Relaxed surfaces of InMg3Zn8Te12 (P1)

Miller indices refer to the conventional cell with roughly a = 11.6 Å, b = 11.6 Å, c = 14.6 Å, alpha = 120.7°, beta = 120.7°, gamma = 69.4°. A slab's termination, or an adsorbate's site, needn't be the most stable one. Unless it was free, the lattice is the bulk crystal's, which may come from another functional.

A (001) slab (2 In, 6 Mg, 24 Te and 16 Zn atoms), relaxed in r2SCAN with the first 18 atoms held:
48
Lattice="11.6584 0 0 -4.0946 10.9423 0 0 0 24.8308" pbc="T T F"
Zn 7.464 1.67 10.533
Zn -1.79 5.159 10.483
In 0.78 8.958 10.505
Te 5.683 8.091 11.529
Te 0.805 0.935 11.586
Te 3.32 4.496 11.586
Zn 3.241 1.877 11.989
Mg 8.236 9.127 11.984
Zn 5.813 5.44 12.08
Te 8.192 1.022 12.966
Te -0.976 4.793 12.963
Te 1.659 8.275 13.097
Zn 1.539 5.539 13.245
Zn 4.144 9.34 13.295
Mg 10.744 2.047 13.451
Te 4.033 1.181 14.422
Te -2.479 8.503 14.523
Te 6.494 5.112 14.562
Te 3.931 3.915 7.09
Te 6.445 7.827 7.214
Te 1.374 0.428 7.292
Zn 3.455 1.638 8.149
Mg 6.052 5.282 8.105
Zn -3.145 9.005 8.148
Te 2.407 7.915 8.543
Te -0.33 4.146 8.632
Te 8.945 0.584 8.71
Mg 2.234 5.126 8.964
Zn 4.831 8.926 9.036
Zn -0.293 1.558 9.078
Te -1.801 7.869 10.118
Te 4.898 0.826 10.221
Te 7.382 4.309 10.331
Zn 9.025 5.796 14.829
Mg 6.584 2.335 14.862
Zn 0.007 9.48 14.877
Zn 2.193 2.533 15.584
Zn 7.239 9.802 15.611
Te 2.499 5.059 15.758
Te 4.92 8.728 15.825
Te -0.082 1.408 16.143
Mg 0.445 6.43 16.909
Zn 3.098 10.179 16.935
Zn 9.544 2.816 17.056
In 5.255 5.859 17.27
Te 9.646 5.35 17.39
Te 0.763 9.12 17.374
Te 7.276 1.736 17.528

A (001) slab (2 In, 6 Mg, 24 Te and 16 Zn atoms), relaxed in r2SCAN with the first 20 atoms held:
48
Lattice="11.6584 0 0 -4.0946 10.9423 0 0 0 24.87" pbc="T T F"
Te 0.805 0.935 10.157
Te 3.32 4.496 10.157
Zn 3.241 1.877 10.561
Mg 8.236 9.127 10.556
Zn 5.813 5.44 10.651
Te 8.192 1.022 11.537
Te -0.976 4.793 11.534
Te 1.659 8.275 11.669
Zn 1.539 5.539 11.816
Zn 4.144 9.34 11.866
Mg 10.744 2.047 12.022
Te 4.033 1.181 12.994
Te 6.494 5.112 13.134
Te -2.479 8.503 13.094
Mg 6.56 2.372 13.372
Zn 8.983 5.831 13.352
Zn -0.047 9.507 13.37
Te 2.336 4.849 14.188
Te 5.033 8.954 14.322
Te -0.048 1.371 14.595
Te 2.384 7.976 7.135
Te -0.387 4.17 7.172
Te 8.902 0.62 7.288
Mg 1.856 5.42 8.032
Zn -0.676 1.839 8.193
Zn 4.424 9.199 8.183
Te -1.888 7.946 8.578
Te 4.803 0.892 8.689
Te 7.245 4.421 8.711
Zn -1.957 5.3 9.012
In 0.614 9.072 9.05
Zn 7.292 1.815 9.067
Te 5.683 8.099 10.179
Zn 2.455 2.329 14.802
Zn 7.536 9.635 14.871
Zn 3.199 10.262 15.461
Zn 9.789 2.781 15.687
Mg 0.801 6.399 15.713
Te -1.745 5.343 15.925
Te 0.859 9.158 15.888
Te 7.427 1.799 16.102
In 3.832 6.782 16.403
Mg -1.288 10.496 16.963
Zn 7.986 6.599 17.117
Zn 5.453 3.165 17.154
Te 3.082 2.223 17.394
Te 8.036 9.157 17.426
Te 5.963 5.452 18.137

A (1-10) slab (4 In, 12 Mg, 48 Te and 32 Zn atoms), relaxed in r2SCAN with the first 32 atoms held:
96
Lattice="14.5861 0 0 -2.7867 15.1217 0 0 0 25.6681" pbc="T T F"
Te 11.277 13.568 11.506
Te 12.593 6.139 11.577
Zn 1.977 9.494 11.621
Te 4.619 9.867 11.603
Zn 8.639 13.156 11.597
Te 5.991 2.26 11.69
Zn -0.551 3.847 11.735
Zn 9.912 5.704 11.677
Zn -1.957 11.308 11.688
Zn 7.407 0.043 11.847
Te 10.039 0.398 11.837
Zn 3.335 1.811 11.813
Te 2.058 4.21 11.773
Zn 6.017 7.56 11.805
Te 8.639 8.026 11.804
Te 0.651 11.779 11.83
Te 2.507 0.385 13.823
Te 9.335 4.297 13.839
Te 1.456 8.037 13.845
Te 8.037 11.772 13.821
Zn 10.656 2.005 13.936
Te 13.244 2.67 13.925
Mg 6.607 3.831 13.912
Zn 2.673 5.635 13.908
In -1.318 7.581 13.912
Zn 9.273 9.44 13.946
Mg 5.293 11.322 13.899
Zn 1.218 13.391 13.935
Te 5.253 6.279 13.981
Te 11.908 10.051 13.979
Te 3.884 13.749 13.964
In 10.177 14.82 13.969
In 5.769 7.126 6.574
Te 8.72 8.08 6.969
Te 0.679 11.926 7.041
Te 10.11 0.558 7.123
Te 2.241 4.37 7.065
Te 4.605 10.052 7.091
Te 11.153 13.957 7.079
Te 12.652 6.295 7.179
Te 6.029 2.601 7.271
Mg -0.365 4.172 7.828
Zn 10.137 6.168 7.807
Zn 2.16 9.943 7.791
Mg -1.931 11.76 7.797
Zn 3.51 2.339 7.944
Zn 8.739 13.608 7.884
In 7.504 0.402 7.982
Mg 9.171 9.318 9.34
Zn 5.257 11.105 9.32
Zn -1.302 7.592 9.361
Mg 1.208 13.172 9.437
Zn -2.722 15.05 9.379
Te 2.672 0.515 9.545
Te 9.284 4.326 9.512
Mg 2.8 5.694 9.47
Te 1.301 8.103 9.479
Te 7.831 11.8 9.469
Mg 10.679 1.913 9.561
Zn 6.628 3.856 9.626
Te 5.496 6.204 9.609
Te 11.927 9.842 9.61
Te 13.414 2.3 9.652
Te 3.987 13.561 9.748
Te 9.966 0.527 16.084
Mg 3.31 1.756 16.101
Te 2.017 4.284 16.085
Te 8.588 8.088 16.121
Te 0.638 11.867 16.103
Te 6.052 2.312 16.168
Zn -0.585 3.766 16.192
Mg 9.91 5.636 16.237
Te 12.68 6.126 16.244
Zn 5.971 7.532 16.247
Te 4.698 9.869 16.195
Zn 4.562 15.105 16.195
Mg 1.97 9.433 16.302
Mg 8.594 13.187 16.27
Zn -1.926 11.278 16.373
Te 11.34 13.519 16.525
Zn 10.854 2.303 17.749
Zn 6.876 4.146 17.79
Zn 2.884 6.058 17.764
Zn 9.443 9.874 17.818
Zn 5.469 11.734 17.822
Zn 1.464 13.677 17.785
Zn 0.35 0.412 17.857
Zn -1.085 7.966 17.898
Te 13.382 2.459 18.379
Te 5.398 6.194 18.439
Te 3.996 13.791 18.413
Te 11.966 9.93 18.529
Te 2.824 0.563 18.581
Te 9.351 4.259 18.574
Te 1.391 8.014 18.616
Te 7.919 11.812 18.617
